Relaxed structures: Sc2NO

In Sc2NO, a fraction x of the O atoms was replaced by S. Every composition used one cell of 12 atoms with 3 of these sites, and the atoms and the lattice relaxed.

Sc2NO (C2/m), relaxed in r2SCAN (our DFT code):
{"group": "C2/m", "cell": {"a": 5.463, "b": 3.155, "c": 5.496, "beta": 109.32}, "sites": [["N", "2d", 0, 0.5, 0.5], ["O", "2a", 0, 0, 0], ["Sc", "4i", 0.2459, 0, 0.7379]]}

Sc2NO (C2/m), relaxed in PBEsol (our DFT code):
{"group": "C2/m", "cell": {"a": 5.426, "b": 3.133, "c": 5.456, "beta": 109.34}, "sites": [["N", "2d", 0, 0.5, 0.5], ["O", "2a", 0, 0, 0], ["Sc", "4i", 0.2461, 0, 0.7387]]}

Sc2NO (C2/m), relaxed in GAM (VASP):
{"group": "C2/m", "cell": {"a": 5.525, "b": 3.191, "c": 5.569, "beta": 109.27}, "sites": [["N", "2d", 0, 0.5, 0.5], ["O", "2a", 0, 0, 0], ["Sc", "4i", 0.2452, 0, 0.7362]]}

Sc2NO (C2/m), relaxed in HSE06 (our DFT code):
{"group": "C2/m", "cell": {"a": 5.447, "b": 3.146, "c": 5.487, "beta": 109.27}, "sites": [["N", "2d", 0, 0.5, 0.5], ["O", "2a", 0, 0, 0], ["Sc", "4i", 0.2455, 0, 0.7369]]}

Sc6N3SO2 (C2/m), relaxed in PBEsol (our DFT code):
{"group": "C2/m", "cell": {"a": 5.578, "b": 9.66, "c": 5.651, "beta": 109.19}, "sites": [["N", "2d", 0, 0.5, 0.5], ["N", "4h", 0, 0.1639, 0.5], ["O", "4g", 0, 0.3326, 0], ["S", "2a", 0, 0, 0], ["Sc", "4i", 0.2421, 0.5, 0.2769], ["Sc", "8j", 0.2328, 0.3239, 0.7296]]}

Sc6N3SO2 (C2/m), relaxed in GAM (VASP):
{"group": "C2/m", "cell": {"a": 5.679, "b": 9.838, "c": 5.764, "beta": 109.11}, "sites": [["N", "2d", 0, 0.5, 0.5], ["N", "4h", 0, 0.1639, 0.5], ["O", "4g", 0, 0.3324, 0], ["S", "2a", 0, 0, 0], ["Sc", "4i", 0.2429, 0.5, 0.2802], ["Sc", "8j", 0.2314, 0.3234, 0.7281]]}

Sc6N3SO2 (C2/m), relaxed in HSE06 (our DFT code):
{"group": "C2/m", "cell": {"a": 5.605, "b": 9.707, "c": 5.686, "beta": 109.11}, "sites": [["N", "2d", 0, 0.5, 0.5], ["N", "4h", 0, 0.1642, 0.5], ["O", "4g", 0, 0.3326, 0], ["S", "2a", 0, 0, 0], ["Sc", "4i", 0.2429, 0.5, 0.2788], ["Sc", "8j", 0.2321, 0.3239, 0.7283]]}

Sc6N3S2O (C2/m), relaxed in PBEsol (our DFT code):
{"group": "C2/m", "cell": {"a": 5.707, "b": 9.864, "c": 5.848, "beta": 108.75}, "sites": [["N", "2c", 0, 0, 0.5], ["N", "4h", 0, 0.3312, 0.5], ["O", "2b", 0, 0.5, 0], ["S", "4g", 0, 0.1677, 0], ["Sc", "4i", 0.2188, 0.5, 0.7233], ["Sc", "8j", 0.2445, 0.1583, 0.712]]}

Sc2NS (R-3m), relaxed in r2SCAN (our DFT code):
{"group": "R-3m", "cell": {"a": 3.373, "c": 17.44}, "sites": [["N", "3b", 0, 0, 0.5], ["S", "3a", 0, 0, 0], ["Sc", "6c", 0, 0, 0.2346]]}

Sc2NS (started in R-3m), relaxed in GAM (VASP):
{"group": "C2/m", "cell": {"a": 5.894, "b": 3.402, "c": 6.181, "beta": 108.52}, "sites": [["N", "2d", 0, 0.5, 0.5], ["S", "2a", 0, 0, 0], ["Sc", "4i", 0.2345, 0, 0.7036]]}

Sc2NS (started in R-3m), relaxed in HSE06 (our DFT code):
{"group": "C2/m", "cell": {"a": 5.818, "b": 3.358, "c": 6.121, "beta": 108.46}, "sites": [["N", "2d", 0, 0.5, 0.5], ["S", "2a", 0, 0, 0], ["Sc", "4i", 0.2344, 0, 0.7034]]}
